Relaxed surfaces of NiK3O2 (P41212)

Miller indices refer to the conventional cell with roughly a = 6.0 Å, c = 13.9 Å. A slab's termination, or an adsorbate's site, needn't be the most stable one. Unless it was free, the lattice is the bulk crystal's, which may come from another functional.

A (001) slab with O added as an adsorbate (12 K, 4 Ni and 9 O atoms, net moment 4.8 μB), relaxed in RPBE with the first 19 atoms held:
25
Lattice="6.2045 0 0 0 6.2045 0 0 0 30.3135" pbc="T T F"
K 2.767 5.835 6.641
K 5.765 0.488 8.427
O 1.988 1.576 8.388
Ni 3.058 2.991 8.43
O 4.089 4.439 8.53
K 6.17 3.367 10.056
K 2.939 6.156 10.321
O 4.95 1.304 11.961
K 3.025 3.041 12.007
Ni 6.171 0.019 12.068
O 1.194 4.933 12.156
K 6.17 3.072 13.857
K 3.136 6.174 13.957
O 1.908 1.831 15.657
Ni 3.136 3.122 15.745
K 0.077 6.143 15.807
O 4.357 4.406 15.853
K 0.164 3.053 17.493
K 3.137 0.264 17.758
O 0.89 4.984 19.043
O 5.086 1.448 19.249
K 3.236 3.399 19.258
Ni 0.327 0.425 19.444
O 1.628 1.568 19.744
K 0.142 3.212 20.996

A (001) slab with O added as an adsorbate (12 K, 4 Ni and 9 O atoms, net moment 6.3 μB), relaxed in RPBE with the first 19 atoms held:
25
Lattice="6.2045 0 0 0 6.2045 0 0 0 30.3135" pbc="T T F"
K 2.767 5.835 6.641
K 5.765 0.488 8.427
O 1.988 1.576 8.388
Ni 3.058 2.991 8.43
O 4.089 4.439 8.53
K 6.17 3.367 10.056
K 2.939 6.156 10.321
O 4.95 1.304 11.961
K 3.025 3.041 12.007
Ni 6.171 0.019 12.068
O 1.194 4.933 12.156
K 6.17 3.072 13.857
K 3.136 6.174 13.957
O 1.908 1.831 15.657
Ni 3.136 3.122 15.745
K 0.077 6.143 15.807
O 4.357 4.406 15.853
K 0.164 3.053 17.493
K 3.137 0.264 17.758
O 5.598 0.89 18.673
O 1.313 4.674 19.327
Ni 6.107 5.788 19.796
K 5.976 2.743 20.789
K 2.781 5.368 21.344
O 5.362 5.312 21.359

A (001) slab with CO added as an adsorbate (1 C, 12 K, 4 Ni and 9 O atoms, net moment 4.3 μB), relaxed in RPBE with the first 19 atoms held:
26
Lattice="6.2045 0 0 0 6.2045 0 0 0 30.3135" pbc="T T F"
K 2.767 5.835 6.641
K 5.765 0.488 8.427
O 1.988 1.576 8.388
Ni 3.058 2.991 8.43
O 4.089 4.439 8.53
K 6.17 3.367 10.056
K 2.939 6.156 10.321
O 4.95 1.304 11.961
K 3.025 3.041 12.007
Ni 6.171 0.019 12.068
O 1.194 4.933 12.156
K 6.17 3.072 13.857
K 3.136 6.174 13.957
O 1.908 1.831 15.657
Ni 3.136 3.122 15.745
K 0.077 6.143 15.807
O 4.357 4.406 15.853
K 0.164 3.053 17.493
K 3.137 0.264 17.758
O 4.853 1.606 19.101
Ni 0.458 5.799 19.712
O 1.574 4.444 19.774
C 5.406 0.983 20.127
K 4.167 4.079 20.424
O 5.086 1.388 21.324
K 1.508 2.19 21.336

A (001) slab with CO added as an adsorbate (1 C, 12 K, 4 Ni and 9 O atoms, net moment 4.4 μB), relaxed in RPBE with the first 19 atoms held:
26
Lattice="6.2045 0 0 0 6.2045 0 0 0 30.3135" pbc="T T F"
K 2.767 5.835 6.641
K 5.765 0.488 8.427
O 1.988 1.576 8.388
Ni 3.058 2.991 8.43
O 4.089 4.439 8.53
K 6.17 3.367 10.056
K 2.939 6.156 10.321
O 4.95 1.304 11.961
K 3.025 3.041 12.007
Ni 6.171 0.019 12.068
O 1.194 4.933 12.156
K 6.17 3.072 13.857
K 3.136 6.174 13.957
O 1.908 1.831 15.657
Ni 3.136 3.122 15.745
K 0.077 6.143 15.807
O 4.357 4.406 15.853
K 0.164 3.053 17.493
K 3.137 0.264 17.758
O 5.259 1.153 18.903
Ni 0.015 5.954 19.326
O 1.294 3.565 20.046
K 4.173 3.478 20.097
C 1.321 4.875 20.192
O 2.25 5.39 20.951
K 1.045 1.438 21.507

A (001) slab (12 K, 4 Ni and 8 O atoms, net moment 2.6 μB), relaxed in RPBE with the first 19 atoms held:
24
Lattice="6.2045 0 0 0 6.2045 0 0 0 30.3135" pbc="T T F"
K 2.767 5.835 6.641
K 5.765 0.488 8.427
O 1.988 1.576 8.388
Ni 3.058 2.991 8.43
O 4.089 4.439 8.53
K 6.17 3.367 10.056
K 2.939 6.156 10.321
O 4.95 1.304 11.961
K 3.025 3.041 12.007
Ni 6.171 0.019 12.068
O 1.194 4.933 12.156
K 6.17 3.072 13.857
K 3.136 6.174 13.957
O 1.908 1.831 15.657
Ni 3.136 3.122 15.745
K 0.077 6.143 15.807
O 4.357 4.406 15.853
K 0.164 3.053 17.493
K 3.137 0.264 17.758
O 5.216 1.334 19.284
K 3.541 3.592 19.398
O 1.111 4.672 19.436
Ni 0.043 6.088 19.387
K 0.339 2.721 21.177
